Relaxed structures from a DFT study of the gas-phase addition MoO2I2 + SiH4 → MoO(SiH3)(OH)I2

They can include metastable forms and fragments. Learned potentials proposed many of the starting structures.

A free molecule (4 H, 2 I, 1 Mo, 2 O and 1 Si atoms, singlet), relaxed in ωB97X-D3(BJ):
10
pbc="F F F"
Mo -0.041 -0.975 0.372
I 1.8 0.759 1.222
I -1.002 -1.448 -1.973
O 1.343 -2.202 0.63
H 2.295 -2.03 0.6
O -1.219 -1.018 1.514
Si -0.673 1.393 -0.463
H 0.263 1.821 -1.526
H -0.717 2.375 0.643
H -2.05 1.325 -1.02
